Relaxed structures: AuPt on amorphous HfO2

The learned potential PET-MAD made the oxide and the electrode by melting and quenching. DFT then relaxed the atoms toward forces of 0.1 eV/Å.

A periodic stack of oxide and electrode (Au38Hf42O84Pt38), relaxed in r2SCAN:
202
Lattice="10.5 0 0 0 10.5 0 0 0 27.1981" pbc="T T T"
Hf 6.18 3.599 0.078
Hf 1.067 1.114 0.187
Hf 2.35 4.228 0.433
O 7.801 4.945 0.598
Hf 7.878 0.728 0.723
Hf 10.417 8.232 0.753
O 9.737 1.575 1.024
O 6.056 1.75 1.062
O 1.354 9.798 1.091
O 0.084 4.558 1.223
O 9.091 9.544 1.431
O 1.524 7.367 1.67
O 4.064 9.192 1.808
O 1.664 2.271 1.867
O 6.851 7.028 1.933
O 6.784 9.822 1.931
O 5.678 4.356 1.97
O 2.515 5.091 2.164
O 7.934 3.013 2.349
O 9.634 7.12 2.36
Hf 9.946 2.966 2.608
Hf 7.464 5.152 2.733
Hf 2.314 8.865 2.822
Hf 8.107 8.38 2.949
O 4.154 1.11 2.955
Hf 5.702 2.598 2.979
Hf 0.833 5.824 2.966
Hf 5.369 10.021 3.301
O 9.385 4.78 3.585
O 1.507 0.025 3.702
Hf 2.439 2.021 3.706
O 1.121 3.675 3.967
O 6.566 1.13 4.096
O 9.519 1.731 4.152
O 4.115 3.177 4.219
O 1.52 7.492 4.21
O 7.776 6.574 4.294
O 3.911 8.908 4.28
O 6.77 3.897 4.465
O 6.602 8.891 4.531
O 9.264 9.188 4.46
Hf 0.018 0.237 5.095
O 5.079 5.912 5.271
Hf 7.707 2.152 5.476
Hf 8.9 5.521 5.541
O 1.441 1.746 5.575
O 0.437 5.606 5.554
Hf 4.78 7.743 5.672
Hf 4.889 4.042 5.851
O 8.555 0.441 6.222
O 9.194 3.576 6.168
Hf 1.069 3.666 6.155
Hf 8.034 8.983 6.228
Hf 1.094 7.501 6.253
O 2.946 4.109 6.379
O 6.071 2.494 6.54
O 9.287 7.354 6.46
O 0.644 9.431 6.539
O 3.064 7.581 6.69
O 6.201 8.366 6.903
Pt 8.692 4.166 8.277
Au 6.09 4.731 8.515
Pt 8.742 6.878 8.57
Au 0.829 1.627 8.693
Pt 6.197 7.419 8.718
Pt 0.583 9.497 8.711
Au 8.685 1.549 8.812
Pt 3.444 7.384 8.797
Pt 0.763 4.229 8.906
Au 3.42 4.619 8.853
Pt 0.872 6.796 8.875
Au 6.073 2.006 9.063
Pt 8.421 9.448 9.073
Au 3.405 1.935 9.261
Au 5.793 9.86 9.635
Pt 3.056 9.843 9.738
Pt 7.886 3.937 10.722
Pt 7.542 6.56 10.83
Pt 10.037 7.983 10.853
Pt 0.052 0.092 11.026
Au 5.089 4.25 11.075
Au 4.873 7.135 11.069
Pt 10.39 2.717 11.201
Pt 10.118 5.358 11.169
Au 2.168 7.332 11.263
Pt 7.927 1.314 11.429
Au 2.258 4.35 11.389
Au 5.111 1.162 11.607
Pt 2.314 1.41 11.779
Au 3.41 9.433 12.443
Pt 8.543 9.401 12.446
Pt 6.655 3.062 13.018
Pt 6.453 5.752 13.185
Au 8.984 6.778 13.241
Au 6.044 8.517 13.204
Pt 0.646 9.059 13.211
Au 3.928 3.164 13.413
Au 3.789 5.988 13.402
Pt 9.892 1.169 13.503
Au 1.103 6.071 13.482
Au 9.107 3.966 13.603
Au 1.246 3.287 13.825
Au 7.256 0.664 14.098
Pt 4.565 0.617 14.289
Pt 1.927 0.692 14.376
Pt 8.224 8.668 15.05
Au 2.99 8.758 15.108
Au 5.82 4.067 15.422
Pt 5.394 6.77 15.527
Au 0.312 7.631 15.614
Au 8.031 5.848 15.69
Pt 10.213 10.331 15.76
Au 0.253 4.77 15.927
Pt 5.755 9.378 15.889
Au 8.812 2.312 15.985
Au 2.719 6.075 15.989
Au 3.57 2.596 16.11
Pt 6.205 1.547 16.491
Pt 1.02 2.06 16.498
Pt 7.95 10.083 17.281
Pt 4.091 0.217 17.476
Pt 4.104 8.064 17.63
Au 7.409 3.924 17.789
Au 7.009 7.524 17.799
Au 4.797 5.423 17.902
Au 9.476 6.158 17.995
Pt 10.065 8.726 17.995
Au 2.316 4.201 18.33
Au 10.106 3.519 18.387
Pt 1.963 9.508 18.422
Au 4.775 2.769 18.624
Au 1.95 6.847 18.607
Au 9.994 0.842 18.672
Pt 2.162 1.607 18.82
Pt 7.171 1.428 19.003
Pt 5.775 9.664 19.135
O 7.034 5.039 19.86
O 0.398 6.058 20.155
O 3.084 1.318 20.836
Hf 6.888 6.778 20.761
O 9.226 3.628 21.028
O 4.969 6.869 21.009
O 7.389 1.346 21.097
O 6.577 9.351 21.081
Hf 1.989 10.084 21.136
Hf 7.265 3.52 21.243
Hf 0.517 4.324 21.204
O 8.609 7.762 21.279
O 10.38 9.614 21.278
O 5.194 2.837 21.39
O 2.043 8.041 21.466
Hf 0.072 7.468 21.57
Hf 5.399 0.65 21.742
O 3.967 9.61 21.738
Hf 8.392 9.854 22.002
O 1.121 2.521 22.134
O 2.506 4.747 22.145
Hf 3.266 2.863 22.197
O 7.093 5.547 22.346
Hf 3.865 7.659 22.347
O 0.162 5.556 22.741
O 1.639 10.434 23.161
O 9.219 0.853 23.275
O 4.224 1.465 23.347
O 7.319 3.228 23.272
O 6.662 0.31 23.379
O 0.093 7.943 23.546
O 8.236 8.829 23.74
Hf 0.467 1.575 23.814
O 4.665 5.736 23.836
O 2.527 7.122 23.985
O 4.868 8.385 23.973
Hf 1.793 5.2 24.148
Hf 6.531 4.964 24.185
O 2.572 3.176 24.293
Hf 7.837 1.816 24.605
Hf 1.434 8.991 24.633
O 9.673 2.779 24.818
Hf 6.51 9.249 24.799
Hf 9.219 7.098 24.886
O 7.059 7.178 24.996
O 5.87 3.023 25.222
O 8.265 5.118 25.217
Hf 4.092 2.014 25.332
O 0.174 5.512 25.39
Hf 4.186 6.883 25.437
O 0.739 0.369 25.488
O 5.152 0.242 25.678
O 0.152 8.318 25.946
O 7.742 0.062 26.037
O 2.943 8.595 26.004
O 2.75 5.551 26.085
O 5.595 5.466 26.317
Hf 9.598 4.091 26.472
O 7.946 2.61 26.608
O 1.006 3.062 26.581
O 5.48 8.231 26.637
O 3.017 0.952 26.757
O 8.827 7.276 26.901
O 4.051 3.302 27.078
Hf 6.952 6.752 27.137
Hf 4.072 9.763 27.083

A periodic stack of oxide and electrode (Au38Hf42O84Pt38), relaxed in r2SCAN:
202
Lattice="10.5 0 0 0 10.5 0 0 0 27.2062" pbc="T T T"
O 6.631 4.724 0.042
O 7.268 0.815 0.146
O 3.941 3.675 0.147
O 9.997 0.05 0.28
Hf 3.106 1.769 0.34
O 1.867 5.733 0.5
O 8.829 3.269 0.597
Hf 6.849 2.725 0.744
Hf 6.165 6.852 0.662
Hf 5.693 10.197 0.703
O 1.676 8.323 1.032
O 4.545 8.476 0.976
O 4.35 6.069 1.153
O 7.186 8.667 1.176
O 9.998 5.367 1.308
O 5.031 1.643 1.465
O 9.745 8.135 1.474
O 2.476 0.371 1.724
Hf 0.26 3.487 1.713
Hf 0.45 9.886 1.879
O 2.343 2.953 2.05
O 7.532 6.138 2.03
Hf 0.734 6.751 2.137
Hf 3.93 4.38 2.202
O 5.887 3.91 2.329
O 0.153 1.554 2.459
O 7.484 2.067 2.666
O 5.718 10.179 2.755
Hf 8.146 8.058 2.974
O 9.089 10.007 2.97
O 1.133 4.915 3.2
O 2.587 7.425 3.284
Hf 4.235 8.811 3.263
Hf 2.311 1.408 3.548
Hf 5.724 1.586 3.609
Hf 7.477 4.532 3.555
O 5.827 7.699 3.552
O 9.334 3.565 3.696
Hf 9.044 1.322 3.816
O 9.839 7.133 3.78
O 3.964 2.709 3.932
O 1.263 10.027 3.867
O 3.971 5.268 3.95
O 3.947 0.239 4.349
O 7.56 6.11 4.724
O 6.276 3.559 4.85
O 7.201 0.882 4.921
O 1.121 2.261 4.87
Hf 0.625 4.148 4.995
O 7.851 8.603 4.954
Hf 2.902 6.635 5.147
O 4.053 8.341 5.328
O 9.671 0.509 5.576
Hf 4.435 3.945 5.622
Hf 6.082 7.433 5.673
O 1.132 7.523 5.719
Hf 0.728 9.534 5.749
O 2.378 4.702 5.837
Hf 9.256 6.937 5.855
O 9.886 5.104 6.149
O 4.79 5.936 6.143
Hf 4.193 0.008 6.426
Hf 7.999 10.086 6.352
O 4.456 1.991 6.509
O 5.986 9.439 6.578
O 2.254 10.291 6.675
O 9.608 8.798 6.75
O 7.528 7.021 7.066
Au 7.704 1.707 8.689
Pt 4.975 1.964 8.678
Au 4.904 4.566 8.829
Au 2.222 5.107 8.802
Au 2.133 7.739 8.844
Pt 5.398 9.803 8.834
Au 4.777 7.218 8.93
Au 10.249 3.894 8.952
Au 10.137 6.639 9.063
Au 2.58 10.395 9.108
Pt 7.607 4.344 9.154
Pt 7.487 7.047 9.161
Au 8.101 9.64 9.229
Au 10.367 1.219 9.321
Pt 2.322 2.515 9.256
Pt 0.192 9.183 10.203
Pt 6.201 2.872 10.97
Au 4.816 0.464 11.16
Au 3.476 5.919 11.236
Au 8.851 2.749 11.342
Au 6.24 5.638 11.277
Pt 3.639 3.139 11.408
Au 5.862 8.414 11.364
Au 2.969 8.788 11.384
Au 0.968 3.66 11.523
Au 9.008 5.396 11.481
Pt 8.574 8.024 11.53
Pt 1.762 0.89 11.569
Au 0.914 6.852 11.608
Pt 8.896 0.166 11.673
Pt 0.404 9.37 12.979
Pt 5.215 2.004 13.376
Pt 10.412 1.553 13.506
Pt 7.265 3.898 13.517
Pt 4.649 4.658 13.499
Au 4.04 7.498 13.551
Au 2.03 5.241 13.731
Au 6.827 6.808 13.672
Pt 7.75 1.331 13.831
Pt 2.522 2.514 13.762
Au 9.781 6.827 13.838
Pt 9.944 4.132 13.854
Au 5.687 9.811 13.903
Au 2.93 10.235 13.855
Pt 8.342 9.252 13.975
Au 1.682 7.863 14.98
Pt 0.537 10.482 15.48
Au 4.21 1.301 15.748
Pt 0.795 2.745 15.775
Au 8.207 5.579 15.829
Au 4.638 6.23 15.827
Pt 8.501 2.874 15.927
Au 5.747 3.659 15.89
Pt 6.843 8.21 16.038
Au 0.713 5.519 16.124
Pt 8.332 0.161 16.243
Pt 9.592 8.131 16.201
Pt 3.95 9.001 16.181
Pt 5.914 10.28 17.403
Pt 2.12 1.241 17.491
Pt 1.465 9.061 17.526
Pt 10.064 1.514 17.946
Au 2.499 3.9 17.884
Au 2.487 6.641 18.041
Au 7.494 3.896 18.235
Au 10.23 4.106 18.248
Pt 4.967 4.992 18.201
Pt 5.042 7.679 18.242
Au 4.852 2.244 18.277
Pt 7.511 6.59 18.266
Pt 10.192 6.891 18.393
Pt 9.588 9.528 18.428
Pt 3.625 10.05 18.747
Au 7.555 1.277 18.822
Pt 7.199 9.001 19.23
Hf 1.32 2.12 20.204
O 2.769 0.747 20.441
O 10.479 6.261 20.354
Au 4.106 6.377 20.374
O 7.471 4.277 20.52
Hf 8.442 6.028 20.868
O 7.783 7.915 20.933
O 1.94 3.77 21.237
O 5.667 9.938 21.292
O 10.399 1.689 21.422
O 4.849 2.631 21.809
Hf 4.216 0.601 21.879
Hf 1.214 5.707 21.899
Hf 6.555 3.794 22.205
O 9.294 9.664 22.329
O 3.282 5.889 22.359
Hf 7.129 9.143 22.388
O 9.735 5.536 22.488
O 7.127 5.729 22.545
O 3.249 9.435 22.912
Hf 9.379 1.07 23.005
O 8.197 2.975 22.963
Hf 3.256 3.538 23.011
O 1.294 7.447 23.079
O 7.373 0.527 23.19
O 2.783 1.608 23.172
O 5.543 7.856 23.374
O 5.173 4.372 23.72
O 1.307 4.515 23.695
Hf 3.473 7.577 23.654
Hf 10.291 8.62 23.792
O 5.003 0.561 23.923
O 8.239 7.989 23.852
Hf 9.52 4.259 23.978
O 0.564 10.48 24.145
Hf 6.89 6.681 24.417
O 10.189 2.436 24.455
Hf 3.195 0.081 24.678
O 7.884 4.92 24.973
Hf 6.628 0.719 25.14
O 3.234 3.422 25.065
O 8.748 0.289 25.256
O 2.873 6.2 25.339
O 3.201 8.655 25.426
Hf 5.096 4.291 25.747
O 10.11 8.351 25.716
O 10.265 5.031 25.753
Hf 0.091 1.118 25.884
O 6.256 2.632 25.856
Hf 1.75 4.628 25.861
O 5.398 6.414 25.873
O 6.575 9.366 25.966
O 2.01 0.732 26.177
O 4.456 0.553 26.441
O 7.855 7.051 26.511
Hf 8.59 9.114 26.735
Hf 8.661 5.228 26.998
O 1.041 2.884 27.05
Hf 3.062 7.362 27.13

A periodic stack of oxide and electrode (Au38Hf42O84Pt38), relaxed in r2SCAN:
202
Lattice="10.5 0 0 0 10.5 0 0 0 27.0913" pbc="T T T"
Hf 9.456 9.55 0.017
O 3.039 8.008 0.18
Hf 5.137 5.797 0.278
Hf 1.319 1.21 0.623
Hf 8.07 3.869 0.622
O 7.227 5.691 0.553
O 7.547 9.363 0.736
O 9.459 7.51 0.755
O 9.512 0.976 0.87
Hf 4.118 2.976 0.929
Hf 1.248 7.407 1.01
O 5.648 1.438 1.09
O 2.02 3.159 1.364
O 5.494 7.506 1.367
O 0.589 9.389 1.397
O 2.848 0.174 1.462
Hf 7.52 7.474 1.633
Hf 4.168 9.226 1.608
O 1.224 5.579 1.697
O 4.686 4.789 1.966
O 9.691 3.564 2.275
O 7.447 2.923 2.39
O 0.844 1.337 2.67
Hf 9.322 1.489 2.839
O 2.768 8.241 2.84
O 4.232 2.576 2.998
O 7.662 0.402 3.096
Hf 1.106 4.002 3.12
O 7.383 5.844 3.135
Hf 6.028 1.591 3.161
O 4.959 10.157 3.254
O 7.524 8.308 3.424
Hf 1.242 9.9 3.386
O 2.661 5.186 3.858
Hf 8.319 4.266 4
Hf 4.536 4.466 3.958
O 10.2 5.192 4.111
O 9.883 10.312 4.083
O 0.75 7.917 4.228
O 6.285 3.455 4.613
O 4.944 6.333 4.643
Hf 2.68 7.07 4.625
O 2.555 0.212 4.724
O 9.037 2.462 4.8
O 1.475 2.997 4.777
Hf 6.904 6.993 4.868
Hf 7.96 9.839 4.874
O 6.234 0.925 5.155
Hf 4.543 9.991 5.263
Hf 10.116 6.689 5.431
O 8.179 5.557 5.602
O 8.697 8.073 5.627
O 6.201 8.823 5.56
O 3.991 3.5 5.85
O 3.509 8.38 5.864
Hf 2.345 1.838 6.047
O 1.467 6.28 6.085
Hf 5.692 2.462 6.416
O 4.223 0.977 6.601
O 0.601 1.089 6.639
O 8.36 0.19 6.717
Hf 9.262 1.907 6.752
O 7.504 2.964 7.105
Pt 3.531 4.573 7.647
Au 4.153 7.435 7.8
Au 1.274 7.374 7.929
Au 1.215 10.187 8.201
Au 6.841 7.947 8.446
Pt 7.809 0.117 8.792
Pt 2.452 2.536 8.884
Au 10.417 3.112 9.085
Pt 7.769 2.866 9.231
Au 9.466 8.296 9.153
Au 5.066 2.807 9.296
Pt 5.349 5.572 9.345
Au 8.018 5.582 9.358
Au 3.869 0.194 9.699
Pt 2.719 5.833 9.757
Pt 0.12 5.775 9.875
Pt 1.785 8.572 10.186
Au 4.63 8.172 10.441
Pt 1.238 0.922 10.604
Pt 6.389 0.997 10.876
Pt 9.055 1.206 10.948
Au 7.401 8.84 10.999
Au 1.53 3.921 11.415
Pt 9.268 3.959 11.601
Pt 4.176 4.648 11.572
Pt 6.506 6.217 11.623
Pt 6.634 3.534 11.79
Au 3.635 1.922 11.866
Au 10.222 9.404 11.899
Au 9.287 6.807 12.037
Au 1.552 7.018 12.447
Pt 2.431 9.77 12.46
Au 5.099 9.979 12.679
Au 0.301 1.815 12.928
Pt 4.226 7.22 12.998
Pt 7.877 0.007 13.104
Pt 0.165 4.856 13.74
Au 6.871 7.872 13.72
Pt 2.784 4.827 13.789
Pt 8.039 5.106 13.806
Pt 8.183 2.475 13.877
Pt 5.423 4.881 13.906
Au 5.398 2.058 14.058
Pt 2.537 2.257 14.361
Au 9.406 8.575 14.46
Au 3.688 9.129 14.951
Au 1.152 10.465 14.974
Pt 0.026 2.79 15.422
Au 1.364 7.709 15.35
Au 6.318 10.052 15.37
Pt 8.938 0.535 15.582
Pt 3.894 6.431 15.644
Pt 9.521 6.161 15.845
Pt 4.122 3.728 16.03
Au 6.701 6.22 15.96
Pt 1.49 5.147 16.123
Pt 3.713 0.951 16.302
Au 8.189 3.835 16.395
Au 6.339 1.957 16.723
Au 8.265 8.355 17.029
Au 5.235 8.148 17.208
Pt 1.905 2.812 17.333
Au 0.184 9.474 17.6
Pt 10.132 1.554 17.788
Pt 3.371 5.55 18.146
Pt 0.221 6.805 18.131
Au 5.921 4.658 18.161
Au 2.676 8.194 18.182
Au 7.833 0.243 18.421
Pt 2.365 0.431 18.436
Au 10.37 4.187 18.379
Pt 4.236 2.601 18.497
Au 5.093 10.476 18.577
Au 8.216 5.905 18.77
Pt 7.974 2.92 18.945
Au 6.926 8.285 19.324
O 1.233 0.51 20.337
O 3.676 5.62 20.26
Hf 1.74 5.153 20.427
O 4.348 2.334 20.512
O 0.74 6.941 20.536
Hf 1.251 9.016 20.659
O 9.647 9.142 20.796
O 8.192 2.443 21.039
Hf 5.54 5.874 20.982
O 1.679 3.228 21.095
O 5.657 7.922 21.136
Hf 2.72 1.467 21.333
Hf 6.176 2.049 21.456
O 6.256 4.083 21.515
O 3.034 9.639 21.559
O 6.749 0.026 21.709
O 10.094 4.825 21.704
O 7.711 6.123 21.982
Hf 9.682 6.954 22.044
Hf 4.981 9.51 22.139
Hf 8.691 10.072 22.195
Hf 8.222 4.058 22.402
O 2.208 5.351 22.47
O 4.494 1.057 22.63
O 0.691 8.455 22.602
O 4.937 6.066 22.882
Hf 0.947 3.761 23.029
O 8.236 8.358 22.968
O 2.022 1.954 23.267
O 7.077 2.4 23.287
O 10.044 0.26 23.563
O 9.658 3.084 23.727
Hf 6.758 6.967 23.812
O 9.867 6.204 23.853
O 5.407 8.696 23.882
O 7.248 4.911 24.205
Hf 3.338 5.599 24.169
O 4.354 3.591 24.314
Hf 1.023 9.352 24.345
O 2.556 7.5 24.457
Hf 3.595 1.625 24.605
O 2.944 10.109 24.698
O 1.732 4.4 24.772
Hf 6.267 3.297 24.899
O 5.525 1.329 25.246
Hf 9.62 1.637 25.214
O 4.928 6.577 25.429
O 7.663 7.34 25.49
O 10.262 8.434 25.537
Hf 3.997 8.476 25.452
O 8.313 0.087 25.663
Hf 9.467 6.518 25.76
O 0.55 0.206 25.993
O 7.914 2.563 26.153
O 0.443 2.64 26.379
O 1.001 6.429 26.406
O 3.078 1.917 26.52
Hf 6.571 0.392 26.715
Hf 1.32 4.45 26.848
O 3.391 4.778 26.821
O 9.599 4.753 26.771
O 5.044 9.618 26.804
O 5.816 3.807 26.903

A periodic stack of oxide and electrode (Au38Hf42O84Pt38), relaxed in r2SCAN:
202
Lattice="10.5 0 0 0 10.5 0 0 0 27.3196" pbc="T T T"
Hf 6.116 1.827 0.037
Hf 8.646 4.761 0.128
Hf 9.196 9.038 0.21
O 2.352 0.249 0.425
Hf 6.098 6.844 0.359
O 4.9 0.313 0.666
O 1.855 5.194 0.946
O 7.384 8.565 0.905
O 10.277 7.462 0.995
O 2.276 8.006 1.01
O 7.459 0.946 1.308
O 5.603 3.28 1.263
O 4.477 5.814 1.528
O 4.893 8.368 1.529
O 0.393 2.088 1.589
O 3.12 3.054 1.628
O 9.935 4.628 1.643
O 7.497 5.625 1.606
O 10.036 9.881 1.826
Hf 3.217 0.973 2.217
Hf 6.243 9.919 2.294
Hf 1.224 3.886 2.377
Hf 9.095 1.335 2.558
Hf 0.743 8.26 2.632
Hf 4.719 4.107 2.798
O 8.205 3.055 3.038
O 2.161 9.892 3.011
O 4.88 0.587 3.138
Hf 4.221 7.262 3.137
Hf 8.691 5.043 3.279
O 9.912 6.829 3.507
O 2.229 7.068 3.554
O 7.888 10.378 3.56
O 2.814 4.492 3.773
O 5.499 5.74 3.807
O 2.402 1.837 3.874
O 5.608 8.665 3.929
O 10.431 4.04 4.1
O 10.09 1.144 4.436
O 5.142 3.008 4.426
O 0.146 9.046 4.617
Hf 1.565 0.05 4.85
O 8.005 5.977 5.04
O 4.047 7.245 5.293
Hf 8.452 0.071 5.446
Hf 2.378 5.96 5.354
Hf 9.596 7.342 5.447
Hf 3.115 2.981 5.517
O 3.184 9.871 5.731
Hf 10.386 2.891 5.845
Hf 5.843 5.875 5.832
Hf 5.009 9.117 5.845
O 6.422 0.168 5.854
O 8.317 2.059 5.915
Hf 6.219 2.307 5.968
O 1.546 4.156 6.082
O 3.993 4.876 6.143
O 1.463 1.672 6.155
O 0.774 6.744 6.193
O 8.632 8.843 6.415
O 6.573 4.173 6.577
O 4.395 2.033 6.709
O 6.055 7.625 6.805
Au 0.155 0.68 8.527
Pt 9.714 3.426 8.475
Au 7.931 1.33 8.611
Pt 7.066 4.069 8.627
Au 8.918 6.16 8.593
Pt 8.917 9.026 8.553
Au 1.918 2.881 8.748
Au 1.106 8.451 8.71
Au 2.976 0.212 8.805
Au 4.044 5.299 8.81
Au 1.144 5.58 8.833
Au 4.784 2.413 8.933
Pt 6.543 7.702 8.914
Pt 3.817 8.122 9.079
Pt 5.728 10.293 9.187
Pt 10.052 9.466 10.922
Pt 2.397 6.779 11.021
Pt 10.282 6.856 11.012
Pt 10.05 1.603 11.067
Au 2.45 4.128 11.115
Pt 7.722 4.128 11.075
Pt 10.307 4.216 11.122
Pt 7.681 6.709 11.12
Pt 7.458 9.335 11.138
Pt 2.197 9.391 11.148
Pt 2.205 1.494 11.179
Pt 7.402 1.515 11.245
Au 5.11 3.981 11.173
Au 5.053 6.639 11.155
Pt 4.818 9.274 11.43
Pt 4.813 1.372 11.47
Pt 8.582 0.186 13.212
Pt 8.754 2.836 13.236
Pt 0.996 8.023 13.242
Pt 8.92 8.128 13.234
Au 0.758 0.138 13.299
Pt 0.931 2.785 13.308
Pt 1.076 5.434 13.288
Pt 8.967 5.493 13.261
Au 6.371 5.18 13.432
Au 3.732 5.308 13.379
Pt 3.639 7.957 13.432
Pt 3.535 0.088 13.515
Pt 3.604 2.666 13.514
Au 6.293 8.177 13.476
Au 6.282 1.791 13.924
Pt 10.134 4.143 15.394
Pt 7.647 6.788 15.411
Pt 2.11 9.205 15.432
Pt 1.811 1.365 15.53
Au 9.429 1.446 15.524
Pt 2.209 3.977 15.544
Pt 2.336 6.594 15.473
Pt 10.266 7.013 15.541
Au 7.516 3.755 15.626
Au 7.809 9.587 15.591
Au 5.01 6.576 15.735
Au 4.922 9.237 15.691
Au 4.859 3.942 15.78
Pt 4.473 1.327 15.873
Au 10.403 9.653 16.887
Pt 8.847 5.486 17.39
Au 2.663 10.48 17.829
Au 0.32 1.795 17.923
Au 2.834 7.783 17.877
Au 3.014 2.68 17.962
Au 0.873 4.545 17.981
Au 8.07 8.09 17.979
Au 8.252 0.422 18.087
Au 5.814 2.608 18.102
Au 5.566 10.447 18.082
Au 0.221 7.27 18.226
Au 6.373 5.255 18.349
Au 3.635 5.261 18.403
Au 5.442 7.78 18.364
Au 8.499 3.101 18.492
O 2.245 0.359 20.015
O 0.615 7.585 20.389
O 5.112 0.405 20.987
O 3.515 8.57 20.956
Hf 1.618 9.2 21.004
O 4.506 3.125 21.074
Hf 3.452 1.363 21.251
O 9.438 5.258 21.342
O 0.397 2.264 21.362
Hf 9.165 3.195 21.446
O 7.343 8.24 21.387
O 7.994 1.572 21.523
O 5.532 6.54 21.618
Hf 5.339 8.839 21.622
O 7.087 4.079 21.654
Hf 4.216 5.029 21.708
O 2.316 5.4 21.8
Hf 7.585 6.13 21.894
O 10.324 10.011 21.872
Hf 0.602 6.376 22.022
Hf 6.238 2.196 22.159
O 2.308 0.177 22.586
Hf 8.524 9.38 22.686
O 9.239 7.423 22.822
O 1.558 8.067 22.879
Hf 0.433 1.183 23.029
O 6.598 10.197 22.97
O 4.417 1.664 23.189
O 9.634 2.917 23.546
O 4.54 8.693 23.51
O 4.719 4.565 23.558
O 1.848 2.776 23.75
O 0.144 5.639 23.896
O 7.442 5.678 23.867
O 9.241 0.394 23.962
O 6.92 2.71 24.018
Hf 2.648 9.182 24.121
O 7.786 8.532 24.608
Hf 3.319 1.787 24.83
Hf 9.05 6.803 24.824
Hf 6.024 9.549 24.837
Hf 6.116 4.425 24.89
O 1.515 0.493 25.013
Hf 0.827 4.072 24.966
Hf 8.512 1.853 25.096
O 4.027 10.384 25.396
O 6.859 0.666 25.765
O 2.29 5.335 25.795
O 2.47 8.171 25.825
O 10.195 8.069 25.914
O 4.712 2.845 25.974
O 10.092 2.826 26.078
O 10.124 5.461 26.276
O 5.346 8.246 26.333
O 2.155 2.831 26.365
O 5.166 5.39 26.439
O 7.694 6.281 26.421
O 7.501 3.324 26.495
O 9.53 0.391 26.667
Hf 1.228 6.858 26.942
Hf 0.792 1.294 26.957
Hf 3.468 4.359 27.169
Hf 3.653 9.166 27.253
